Relaxed structures: P21/c As2Se3(010) on C2/c Li3TaO4(001)

2 cells of As2Se3(010) on 3 of Li3TaO4(001), with [100] along [010]; the film is strained by +4.4% and −1.8% in the plane and −0.7% along its normal. The learned potential PET-MAD placed the film on the substrate, for up to three pairs of terminations. DFT then relaxed up to 6 Å on each side of the interface, with the rest of the substrate held and the rest of the film rigid, and the same atoms of each slab alone.

The interface (40 As, 90 Li, 120 O, 60 Se and 30 Ta atoms), relaxed in r2SCAN+rVV10:
340
Lattice="-5.9912 5.9714 0 -5.9318 -11.9427 0 0 0 57.6" pbc="T T F"
O -6.881 -8.307 6.662
O -9.411 -5.004 6.706
O -3.44 -5.004 6.706
O -6.901 -2.336 6.662
O -3.46 0.967 6.706
O -6.921 3.635 6.662
Li -5.039 -9.867 6.867
Li -5.604 -6.827 6.943
Li -8.253 -6.728 6.914
Li -5.059 -3.896 6.867
Li -5.624 -0.856 6.943
Li -8.273 -0.756 6.914
Li -2.301 -0.756 6.914
Li -5.079 2.075 6.867
Li -5.643 5.115 6.943
O -6.633 -11.131 7.072
Ta -7.961 -9.805 7.136
O -9.582 -8.282 7.149
O -6.653 -5.159 7.072
Ta -7.98 -3.834 7.136
Ta -2.009 -3.834 7.136
O -9.602 -2.311 7.149
O -3.631 -2.311 7.149
O -6.672 0.812 7.072
O -8.187 -9.621 9.018
O -5.176 -6.797 9.005
Li -9.778 -5.229 8.988
Li -3.807 -5.229 8.988
O -8.206 -3.65 9.018
O -2.235 -3.65 9.018
Ta -9.907 -2.207 9.046
Ta -3.936 -2.207 9.046
O -5.196 -0.826 9.005
Li -3.826 0.743 8.988
Ta -3.956 3.764 9.046
O -5.215 5.145 9.005
Li -6.384 -11.227 9.087
O -5.091 -9.651 9.141
Li -6.403 -5.256 9.087
O -5.111 -3.68 9.141
Li -6.423 0.715 9.087
O -5.131 2.291 9.141
Li -6.707 -8.19 9.232
O -8.276 -6.804 9.178
Li -6.727 -2.218 9.232
O -8.296 -0.833 9.178
O -2.324 -0.833 9.178
Li -6.747 3.753 9.232
O -9.564 -8.124 11.044
O -9.584 -2.152 11.044
O -3.612 -2.152 11.044
Li -5.175 -9.944 11.131
Ta -8.193 -6.514 11.14
O -6.756 -5.297 11.084
Li -5.195 -3.973 11.131
Li -8.223 -3.713 11.084
Li -2.251 -3.713 11.084
Ta -8.212 -0.543 11.14
Ta -2.241 -0.543 11.14
O -6.776 0.674 11.084
O -0.804 0.674 11.084
Li -5.214 1.998 11.131
Li -2.271 2.259 11.084
O -6.759 -8.11 11.239
Li -11.177 -6.624 11.249
Li -5.206 -6.624 11.249
O -9.607 -5.275 11.2
O -3.636 -5.275 11.2
O -6.779 -2.139 11.239
Li -5.226 -0.652 11.249
O -3.655 0.696 11.2
O -6.799 3.833 11.239
O -5.262 -9.646 13.147
O -8.105 -6.816 13.104
O -5.282 -3.675 13.147
Li -9.687 -2.323 13.113
Li -3.716 -2.323 13.113
O -8.125 -0.844 13.104
O -2.154 -0.844 13.104
O -5.302 2.297 13.147
Li -3.735 3.648 13.113
O -8.111 -9.643 13.25
Ta -6.687 -8.411 13.194
Li -9.692 -4.966 13.201
Li -3.721 -4.966 13.201
O -8.13 -3.672 13.25
O -2.159 -3.672 13.25
Ta -6.706 -2.44 13.194
Li -3.74 1.005 13.201
Ta -6.726 3.532 13.194
O -5.293 -6.798 13.293
Li -6.69 -5.237 13.297
O -5.313 -0.826 13.293
Li -6.709 0.734 13.297
Li -0.738 0.734 13.297
O -5.333 5.145 13.293
O -6.605 -8.114 15.159
Li -8.17 -6.723 15.155
O -9.74 -5.287 15.202
O -3.769 -5.287 15.202
O -6.625 -2.143 15.159
Li -8.19 -0.751 15.155
Li -2.219 -0.751 15.155
O -3.789 0.684 15.202
O -6.645 3.829 15.159
O -6.577 -11.273 15.348
Li -5.103 -9.706 15.339
O -9.728 -8.135 15.306
Ta -10.968 -6.715 15.258
Ta -4.996 -6.715 15.258
O -6.596 -5.302 15.348
Li -8.451 -3.721 15.251
Li -5.123 -3.735 15.339
Li -2.48 -3.721 15.251
O -9.748 -2.164 15.306
O -3.776 -2.164 15.306
Ta -5.016 -0.744 15.258
O -6.616 0.669 15.348
Li -5.143 2.236 15.339
Li -2.499 2.25 15.251
Li -6.776 -8.203 17.229
O -5.302 -6.636 17.219
Li -6.795 -2.232 17.229
O -5.322 -0.665 17.219
Li -6.815 3.74 17.229
O -5.342 5.307 17.219
Li -9.419 -8.217 17.317
Ta -6.902 -5.223 17.309
O -8.142 -3.803 17.262
O -2.17 -3.803 17.262
Li -9.438 -2.245 17.317
Li -3.467 -2.245 17.317
Ta -6.922 0.749 17.309
Ta -0.951 0.749 17.309
O -2.19 2.169 17.262
O -5.274 -9.795 17.408
O -8.13 -6.651 17.365
Li -9.7 -5.215 17.412
Li -3.728 -5.215 17.412
O -5.293 -3.824 17.408
O -8.149 -0.68 17.365
O -2.178 -0.68 17.365
Li -3.748 0.756 17.412
O -5.313 2.147 17.408
O -6.586 -11.112 19.275
Li -11.18 -6.701 19.27
Li -5.209 -6.701 19.27
O -6.605 -5.14 19.275
O -9.759 -2.295 19.318
O -3.788 -2.295 19.318
Li -5.229 -0.73 19.27
O -6.625 0.831 19.275
O -3.808 3.676 19.318
Ta -5.192 -9.498 19.374
O -6.616 -8.263 19.421
Li -8.178 -6.972 19.366
Ta -5.212 -3.527 19.374
O -6.636 -2.292 19.421
Li -8.198 -1 19.366
Li -2.226 -1 19.366
Ta -5.232 2.445 19.374
O -6.656 3.679 19.421
Li -8.183 -9.615 19.454
O -9.765 -5.122 19.464
O -3.793 -5.122 19.464
Li -8.203 -3.643 19.454
Li -2.231 -3.643 19.454
O -3.813 0.849 19.464
O -5.114 -9.799 21.331
Li -6.7 -5.315 21.32
O -5.145 -3.83 21.328
Li -6.716 0.663 21.34
Li -0.737 0.659 21.318
O -5.157 2.143 21.334
Li -6.693 -7.964 21.434
O -8.262 -6.658 21.378
Ta -9.68 -5.417 21.43
Ta -3.706 -5.429 21.426
Li -6.741 -2.005 21.442
O -8.283 -0.693 21.384
O -2.317 -0.69 21.38
Ta -3.74 0.551 21.427
Li -6.738 3.966 21.438
O -11.105 -6.649 21.483
O -5.137 -6.649 21.483
O -8.291 -3.809 21.546
O -2.337 -3.811 21.529
Li -9.683 -2.26 21.514
Li -3.71 -2.252 21.485
O -5.161 -0.679 21.482
O -2.348 2.156 21.524
Li -3.734 3.719 21.498
Li -5.203 -3.733 23.3
Li -5.151 -9.711 23.444
O -6.754 -8.284 23.418
O -9.598 -5.128 23.392
O -3.653 -5.114 23.392
O -3.633 0.83 23.392
O -6.835 3.686 23.438
Ta -7.944 -9.734 23.502
Li -8.103 -6.749 23.542
Li -5.457 -6.694 23.505
Ta -7.974 -3.771 23.54
Ta -2.022 -3.762 23.52
O -6.767 -2.322 23.461
Li -5.497 -0.732 23.485
Li -2.12 -0.739 23.472
O -6.767 0.817 23.543
Li -5.203 2.232 23.465
Li -5.493 5.247 23.489
O -6.708 -11.137 23.555
O -6.739 -5.173 23.582
O -9.638 -2.299 23.594
O -3.709 -2.317 23.578
Li -8.123 -0.75 23.633
O -3.679 3.668 23.567
O -8.302 -3.684 25.442
O -2.325 -3.656 25.42
O -2.333 2.3 25.412
O -11.107 -6.764 25.496
O -5.201 -6.807 25.529
Ta -9.854 -2.143 25.488
Ta -3.867 -2.093 25.471
O -5.192 -0.755 25.477
Li -3.762 0.789 25.533
Ta -3.862 3.846 25.465
Li -6.325 -11.113 25.613
Li -6.821 -5.595 25.647
Li -9.705 -5.196 25.603
Li -3.747 -5.182 25.642
Li -6.434 0.776 25.569
Li -6.773 3.814 25.632
O -5.06 -9.597 25.723
Li -6.731 -8.229 25.724
O -8.317 -6.89 25.699
Li -6.764 -2.103 25.714
O -8.385 -0.89 25.73
O -5.128 2.367 25.661
O -2.435 -0.948 25.924
O -4.962 -3.459 26.162
Se -3.814 2.706 28.15
Se -5.755 -5.183 28.234
Se -8.742 -2.196 28.235
Se -0.82 -0.242 28.15
As -3.126 -0.364 28.885
As -6.165 2.663 28.878
As -5.638 -2.872 28.951
As -8.678 0.157 28.958
Se -6.402 -8.511 29.107
Se -9.402 -5.532 29.11
Se -3.414 -2.582 29.989
Se -6.442 0.439 29.956
As -8.585 -8.792 30.237
As -11.599 -5.818 30.234
As -6.15 -6.354 30.292
As -9.146 -3.396 30.302
Se -2.811 0.828 30.966
Se -5.791 3.795 30.963
Se -3.816 -6.162 31.071
Se -6.825 -3.177 31.075
Se -6.4 -9.011 32.968
Se -9.396 -6.026 32.968
Se -4.48 -1.076 33.213
Se -7.476 1.91 33.213
As -7.089 -5.843 33.826
As -10.085 -2.857 33.826
As -4.59 -3.38 34.007
As -7.585 -0.394 34.007
Se -0.876 -0.691 34.073
Se -3.871 2.295 34.073
Se -3.841 -6.665 35.008
Se -6.837 -3.679 35.008
As -7.554 -9.356 35.072
As -10.55 -6.37 35.072
As -4.126 0.135 35.257
As -7.122 3.121 35.257
Se -7.449 -7.052 35.87
Se -10.444 -4.066 35.87
Se -3.436 -3.044 36.114
Se -6.431 -0.058 36.114
Se -0.894 -0.172 37.924
Se -3.889 2.814 37.924
Se -5.81 -5.122 38.168
Se -8.806 -2.136 38.168
As -3.197 -0.359 38.778
As -6.193 2.627 38.778
Se -6.414 -8.497 39.03
Se -9.409 -5.512 39.03
As -5.697 -2.816 38.962
As -8.693 0.169 38.962
As -8.664 -8.788 40.028
As -11.659 -5.802 40.028
Se -3.45 -2.521 39.961
Se -6.446 0.465 39.961
As -6.161 -6.335 40.209
As -9.157 -3.349 40.209
Se -2.842 0.849 40.823
Se -5.838 3.834 40.823
Se -3.858 -6.144 41.067
Se -6.853 -3.158 41.067
Se -6.4 -9.011 42.878
Se -9.396 -6.026 42.878
Se -4.48 -1.076 43.123
Se -7.476 1.91 43.123
As -7.089 -5.843 43.736
As -10.085 -2.857 43.736
As -4.59 -3.38 43.917
As -7.585 -0.394 43.917
Se -0.876 -0.691 43.983
Se -3.871 2.295 43.983
Se -3.841 -6.665 44.918
Se -6.837 -3.679 44.918
As -7.554 -9.356 44.982
As -10.55 -6.37 44.982
As -4.126 0.135 45.167
As -7.122 3.121 45.167
Se -7.449 -7.052 45.78
Se -10.444 -4.066 45.78
Se -3.436 -3.044 46.024
Se -6.431 -0.058 46.024
Se -1.044 -0.229 47.908
Se -4.039 2.757 47.908
Se -5.919 -5.127 48.05
Se -8.915 -2.141 48.05
As -3.345 -0.38 48.799
As -6.34 2.606 48.799
As -5.817 -2.832 48.893
As -8.813 0.154 48.893
Se -6.549 -8.544 48.998
Se -9.544 -5.559 48.998
Se -3.591 -2.542 49.936
Se -6.586 0.443 49.936
As -8.794 -8.822 49.978
As -11.789 -5.836 49.978
As -6.281 -6.329 50.093
As -9.276 -3.343 50.093
Se -2.968 0.831 50.832
Se -5.963 3.817 50.832
Se -3.989 -6.212 50.951
Se -6.984 -3.226 50.951

The strained slab of P21/c As2Se3(010) alone (40 As and 60 Se atoms), relaxed in r2SCAN+rVV10:
100
Lattice="-5.9912 5.9714 0 -5.9318 -11.9427 0 0 0 36" pbc="T T F"
Se -0.867 -0.228 6.554
Se -3.862 2.758 6.554
Se -5.819 -5.156 6.688
Se -8.814 -2.17 6.689
As -3.151 -0.371 7.399
As -6.147 2.614 7.399
As -5.665 -2.86 7.526
As -8.661 0.126 7.526
Se -6.413 -8.524 7.561
Se -9.408 -5.539 7.561
Se -3.442 -2.572 8.546
Se -6.438 0.413 8.546
As -8.624 -8.816 8.624
As -11.619 -5.829 8.625
As -6.157 -6.372 8.722
As -9.154 -3.386 8.723
Se -2.804 0.829 9.444
Se -5.799 3.815 9.443
Se -3.853 -6.19 9.595
Se -6.848 -3.204 9.595
Se -6.227 -9.034 11.477
Se -9.222 -6.049 11.477
Se -4.307 -1.099 11.722
Se -7.303 1.887 11.722
As -6.916 -5.866 12.335
As -9.912 -2.88 12.335
As -4.416 -3.403 12.516
As -7.412 -0.417 12.516
Se -0.702 -0.714 12.581
Se -3.698 2.272 12.581
Se -3.668 -6.688 13.517
Se -6.664 -3.702 13.517
As -7.381 -9.379 13.581
As -10.377 -6.393 13.581
As -3.953 0.112 13.766
As -6.948 3.098 13.766
Se -7.275 -7.075 14.378
Se -10.271 -4.089 14.378
Se -3.263 -3.067 14.623
Se -6.258 -0.081 14.623
Se -0.72 -0.195 16.432
Se -3.716 2.791 16.432
Se -5.637 -5.145 16.676
Se -8.632 -2.159 16.676
As -3.024 -0.382 17.287
As -6.019 2.604 17.287
Se -6.24 -8.52 17.538
Se -9.236 -5.535 17.538
As -5.524 -2.84 17.47
As -8.52 0.146 17.47
As -8.49 -8.811 18.536
As -11.486 -5.825 18.536
Se -3.277 -2.544 18.47
Se -6.273 0.442 18.47
As -5.988 -6.358 18.718
As -8.983 -3.372 18.718
Se -2.669 0.826 19.331
Se -5.664 3.811 19.331
Se -3.684 -6.167 19.575
Se -6.68 -3.182 19.575
Se -6.227 -9.034 21.387
Se -9.222 -6.049 21.387
Se -4.307 -1.099 21.632
Se -7.303 1.887 21.632
As -6.916 -5.866 22.244
As -9.912 -2.88 22.244
As -4.416 -3.403 22.426
As -7.412 -0.417 22.426
Se -0.702 -0.714 22.491
Se -3.698 2.272 22.491
Se -3.668 -6.688 23.427
Se -6.664 -3.702 23.427
As -7.381 -9.379 23.491
As -10.377 -6.393 23.491
As -3.953 0.112 23.676
As -6.948 3.098 23.676
Se -7.275 -7.075 24.288
Se -10.271 -4.089 24.288
Se -3.263 -3.067 24.532
Se -6.258 -0.081 24.532
Se -0.87 -0.252 26.416
Se -3.866 2.734 26.416
Se -5.746 -5.15 26.558
Se -8.741 -2.164 26.558
As -3.171 -0.403 27.307
As -6.167 2.583 27.307
As -5.644 -2.855 27.402
As -8.64 0.131 27.402
Se -6.375 -8.567 27.507
Se -9.371 -5.582 27.507
Se -3.417 -2.565 28.444
Se -6.413 0.42 28.444
As -8.62 -8.845 28.487
As -11.616 -5.859 28.487
As -6.108 -6.352 28.602
As -9.103 -3.366 28.602
Se -2.794 0.808 29.34
Se -5.79 3.794 29.34
Se -3.815 -6.235 29.46
Se -6.811 -3.249 29.46

The interface (40 As, 90 Li, 120 O, 60 Se and 30 Ta atoms), relaxed in r2SCAN+rVV10:
340
Lattice="-5.9912 5.9714 0 -5.9318 -11.9427 0 0 0 57.6" pbc="T T F"
O -8.273 -6.478 6.636
O -8.292 -0.507 6.636
O -2.321 -0.507 6.636
O -4.965 -9.965 6.711
O -4.984 -3.994 6.711
O -5.004 1.978 6.711
Li -6.676 -11.111 6.842
Li -6.696 -5.14 6.842
Li -6.715 0.831 6.842
Li -6.823 -7.8 6.942
Li -9.847 -2.378 6.931
Li -3.875 -2.378 6.931
Li -6.843 -1.829 6.942
Li -3.895 3.593 6.931
Li -6.863 4.142 6.942
O -11.106 -6.745 7.075
O -5.135 -6.745 7.075
Ta -9.777 -5.424 7.131
Ta -3.806 -5.424 7.131
O -5.154 -0.774 7.075
Ta -3.826 0.547 7.131
O -8.281 -3.759 7.151
O -2.31 -3.759 7.151
O -2.33 2.212 7.151
Li -5.184 -9.666 8.964
Ta -7.955 -9.636 9.048
O -6.744 -8.217 9.01
O -9.589 -5.202 9.015
O -3.618 -5.202 9.015
Ta -7.975 -3.665 9.048
Li -5.204 -3.694 8.964
Ta -2.003 -3.665 9.048
O -6.763 -2.245 9.01
O -3.638 0.769 9.015
Li -5.223 2.277 8.964
O -6.783 3.726 9.01
O -6.724 -11.073 9.132
Li -5.481 -6.714 9.085
O -6.744 -5.102 9.132
Li -5.5 -0.742 9.085
O -6.764 0.869 9.132
Li -5.52 5.229 9.085
O -9.605 -2.329 9.18
O -3.634 -2.329 9.18
O -3.654 3.642 9.18
Li -8.074 -6.658 9.258
Li -8.094 -0.687 9.258
Li -2.122 -0.687 9.258
O -8.301 -3.637 11.044
O -2.33 -3.637 11.044
O -2.349 2.334 11.044
Li -6.435 -11.176 11.136
O -5.138 -6.792 11.088
Li -9.773 -5.214 11.084
Li -6.455 -5.205 11.136
Li -3.802 -5.214 11.084
Ta -9.894 -2.246 11.14
Ta -3.923 -2.246 11.14
O -5.158 -0.821 11.088
Li -6.474 0.767 11.136
Li -3.822 0.758 11.084
Ta -3.943 3.725 11.14
O -5.177 5.15 11.088
O -5.135 -9.634 11.205
O -8.261 -6.805 11.244
O -5.155 -3.663 11.205
O -8.28 -0.834 11.244
O -2.309 -0.834 11.244
O -5.175 2.309 11.205
Li -6.699 -8.2 11.254
Li -6.719 -2.229 11.254
Li -6.739 3.742 11.254
Li -8.182 -9.684 13.101
O -9.579 -8.124 13.106
O -6.761 -5.278 13.148
Li -8.202 -3.713 13.101
Li -2.231 -3.713 13.101
O -9.599 -2.152 13.106
O -3.627 -2.152 13.106
O -6.781 0.693 13.148
O -0.81 0.693 13.148
Li -5.18 -9.955 13.197
Ta -8.185 -6.51 13.205
Li -5.2 -3.984 13.197
Ta -8.205 -0.539 13.205
Ta -2.234 -0.539 13.205
Li -5.219 1.988 13.197
O -6.767 -8.106 13.294
Li -11.176 -6.627 13.285
Li -5.205 -6.627 13.285
O -9.61 -5.275 13.252
O -3.638 -5.275 13.252
O -6.787 -2.134 13.294
Li -5.224 -0.656 13.285
O -3.658 0.696 13.252
O -6.806 3.837 13.294
O -5.262 -9.646 15.208
O -8.105 -6.816 15.165
O -5.282 -3.675 15.208
Li -9.687 -2.323 15.175
Li -3.716 -2.323 15.175
O -8.125 -0.844 15.165
O -2.154 -0.844 15.165
O -5.302 2.297 15.208
Li -3.735 3.648 15.175
O -8.111 -9.643 15.311
Ta -6.687 -8.411 15.255
Li -9.692 -4.966 15.263
Li -3.721 -4.966 15.263
O -8.13 -3.672 15.311
O -2.159 -3.672 15.311
Ta -6.706 -2.44 15.255
Li -3.74 1.005 15.263
Ta -6.726 3.532 15.255
O -5.293 -6.798 15.354
Li -6.69 -5.237 15.358
O -5.313 -0.826 15.354
Li -6.709 0.734 15.358
Li -0.738 0.734 15.358
O -5.333 5.145 15.354
O -6.605 -8.114 17.221
Li -8.17 -6.723 17.217
O -6.625 -2.143 17.221
Li -8.19 -0.751 17.217
Li -2.219 -0.751 17.217
O -6.645 3.829 17.221
Ta -10.968 -6.715 17.32
Ta -4.996 -6.715 17.32
O -9.74 -5.287 17.264
O -3.769 -5.287 17.264
Li -8.451 -3.721 17.312
Li -2.48 -3.721 17.312
Ta -5.016 -0.744 17.32
O -3.789 0.684 17.264
Li -2.499 2.25 17.312
O -6.577 -11.273 17.41
Li -5.103 -9.706 17.4
O -9.728 -8.135 17.367
O -6.596 -5.302 17.41
Li -5.123 -3.735 17.4
O -9.748 -2.164 17.367
O -3.776 -2.164 17.367
O -6.616 0.669 17.41
Li -5.143 2.236 17.4
Li -6.776 -8.203 19.29
O -5.302 -6.636 19.28
O -8.142 -3.803 19.323
O -2.17 -3.803 19.323
Li -6.795 -2.232 19.29
O -5.322 -0.665 19.28
O -2.19 2.169 19.323
Li -6.815 3.74 19.29
O -5.342 5.307 19.28
Li -9.419 -8.217 19.378
O -8.13 -6.651 19.427
Ta -6.902 -5.223 19.37
Li -9.438 -2.245 19.378
Li -3.467 -2.245 19.378
O -8.149 -0.68 19.427
O -2.178 -0.68 19.427
Ta -6.922 0.749 19.37
Ta -0.951 0.749 19.37
O -5.274 -9.795 19.469
Li -9.7 -5.215 19.474
Li -3.728 -5.215 19.474
O -5.293 -3.824 19.469
Li -3.748 0.756 19.474
O -5.313 2.147 19.469
O -6.591 -11.118 21.334
Li -11.177 -6.706 21.319
Li -5.223 -6.703 21.331
O -6.611 -5.142 21.335
Li -5.228 -0.73 21.331
O -6.627 0.832 21.335
Ta -5.184 -9.5 21.437
Ta -5.209 -3.525 21.434
O -9.762 -2.295 21.381
O -3.794 -2.289 21.377
Li -8.204 -0.994 21.437
Li -2.242 -0.988 21.442
Ta -5.226 2.439 21.437
O -3.812 3.681 21.388
Li -8.184 -9.618 21.493
O -6.613 -8.27 21.486
Li -8.189 -6.942 21.45
O -3.794 -5.107 21.525
Li -8.199 -3.659 21.51
Li -2.229 -3.642 21.492
O -6.635 -2.295 21.482
O -3.817 0.859 21.54
O -6.648 3.677 21.488
O -9.775 -5.124 21.551
Li -0.788 0.647 23.34
O -5.121 -9.803 23.4
O -5.117 -3.821 23.396
O -8.302 -0.676 23.422
O -2.336 -0.688 23.446
Li -6.745 0.662 23.412
O -5.136 2.154 23.405
Li -6.69 -7.934 23.491
O -8.309 -6.67 23.466
O -5.167 -6.667 23.544
Ta -9.747 -5.443 23.54
Ta -3.764 -5.448 23.498
Li -6.731 -5.294 23.466
Li -6.724 -1.962 23.486
Ta -3.786 0.524 23.528
Li -6.736 3.997 23.506
O -11.156 -6.669 23.597
O -8.243 -3.808 23.575
O -2.25 -3.781 23.573
Li -9.721 -2.25 23.613
Li -3.758 -2.253 23.605
O -5.192 -0.701 23.555
O -2.288 2.16 23.589
Li -3.765 3.721 23.557
O -9.64 -5.102 25.44
O -3.651 -5.129 25.403
O -3.683 0.814 25.433
Ta -8.011 -9.617 25.476
O -6.711 -8.264 25.456
Ta -8.062 -3.622 25.466
Ta -2.072 -3.644 25.456
O -6.762 -2.273 25.474
Li -5.073 -9.524 25.573
Li -8.105 -6.7 25.648
Li -5.17 -3.687 25.551
Li -8.245 -0.79 25.622
Li -5.542 -0.692 25.621
Li -5.161 2.323 25.585
O -6.758 3.675 25.55
Li -5.447 -6.667 25.68
O -6.858 -5.102 25.73
O -9.516 -2.384 25.694
Li -2.294 -0.759 25.675
O -6.842 0.858 25.741
Li -5.613 5.307 25.674
O -3.518 -2.424 25.779
O -0.973 0.82 25.908
O -3.528 3.473 25.914
Se -5.19 -2.531 28.128
Se -9.255 -6.626 28.204
Se -8.254 0.464 28.159
Se -6.227 -9.553 28.283
As -5.939 0.582 28.932
Se -8.564 -3.255 28.967
As -2.919 -2.396 28.967
As -0.44 0.079 29.043
As -3.426 3.036 29.04
Se -5.618 -6.201 29.093
Se -2.654 -0.192 30.081
Se -5.653 2.774 30.057
As -3.437 -5.882 30.239
As -8.848 -5.386 30.216
As -6.399 -2.922 30.171
As -5.881 -8.325 30.322
Se -3.316 -3.585 31.024
Se -6.31 -0.623 30.977
Se -8.19 -8.515 31.137
Se -11.143 -5.549 31.107
Se -5.63 -5.718 32.989
Se -8.625 -2.733 32.989
Se -1.618 -1.711 33.234
Se -4.613 1.274 33.234
As -4.94 -8.887 33.847
As -7.936 -5.901 33.847
As -1.508 0.593 34.028
As -4.504 3.579 34.028
Se -5.222 -2.096 34.093
Se -8.218 0.89 34.093
Se -8.188 -8.065 35.029
Se -11.184 -5.079 35.029
As -4.475 -5.374 35.093
As -7.471 -2.388 35.093
As -1.972 -2.922 35.278
As -4.967 0.063 35.278
Se -4.581 -7.678 35.891
Se -7.577 -4.692 35.891
Se -2.662 0.257 36.135
Se -5.658 3.243 36.135
Se -5.204 -2.615 37.944
Se -8.2 0.371 37.944
Se -6.22 -9.608 38.188
Se -9.215 -6.622 38.188
As -2.901 -2.428 38.799
As -5.896 0.557 38.799
As -0.4 0.03 38.983
As -3.396 3.015 38.983
Se -5.616 -6.232 39.05
Se -8.612 -3.247 39.05
As -3.366 -5.942 40.049
As -6.362 -2.956 40.049
Se -2.647 -0.266 39.982
Se -5.643 2.72 39.982
As -5.869 -8.395 40.23
As -8.864 -5.409 40.23
Se -3.256 -3.636 40.843
Se -6.251 -0.65 40.843
Se -8.172 -8.586 41.088
Se -11.168 -5.6 41.088
Se -5.63 -5.718 42.899
Se -8.625 -2.733 42.899
Se -1.618 -1.711 43.144
Se -4.613 1.274 43.144
As -4.94 -8.887 43.757
As -7.936 -5.901 43.757
As -1.508 0.593 43.938
As -4.504 3.579 43.938
Se -5.222 -2.096 44.003
Se -8.218 0.89 44.003
Se -8.188 -8.065 44.939
Se -11.184 -5.079 44.939
As -4.475 -5.374 45.003
As -7.471 -2.388 45.003
As -1.972 -2.922 45.188
As -4.967 0.063 45.188
Se -4.581 -7.678 45.8
Se -7.577 -4.692 45.8
Se -2.662 0.257 46.045
Se -5.658 3.243 46.045
Se -5.054 -2.558 47.928
Se -8.05 0.428 47.928
Se -6.111 -9.603 48.071
Se -9.106 -6.617 48.071
As -2.753 -2.407 48.819
As -5.749 0.579 48.819
As -0.281 0.045 48.914
As -3.276 3.031 48.914
Se -5.481 -6.185 49.019
Se -8.477 -3.2 49.019
As -3.236 -5.908 49.999
As -6.231 -2.922 49.999
Se -2.507 -0.245 49.957
Se -5.503 2.741 49.957
As -5.749 -8.401 50.114
As -8.744 -5.415 50.114
Se -3.13 -3.618 50.853
Se -6.126 -0.633 50.853
Se -8.041 -8.518 50.972
Se -11.037 -5.532 50.972
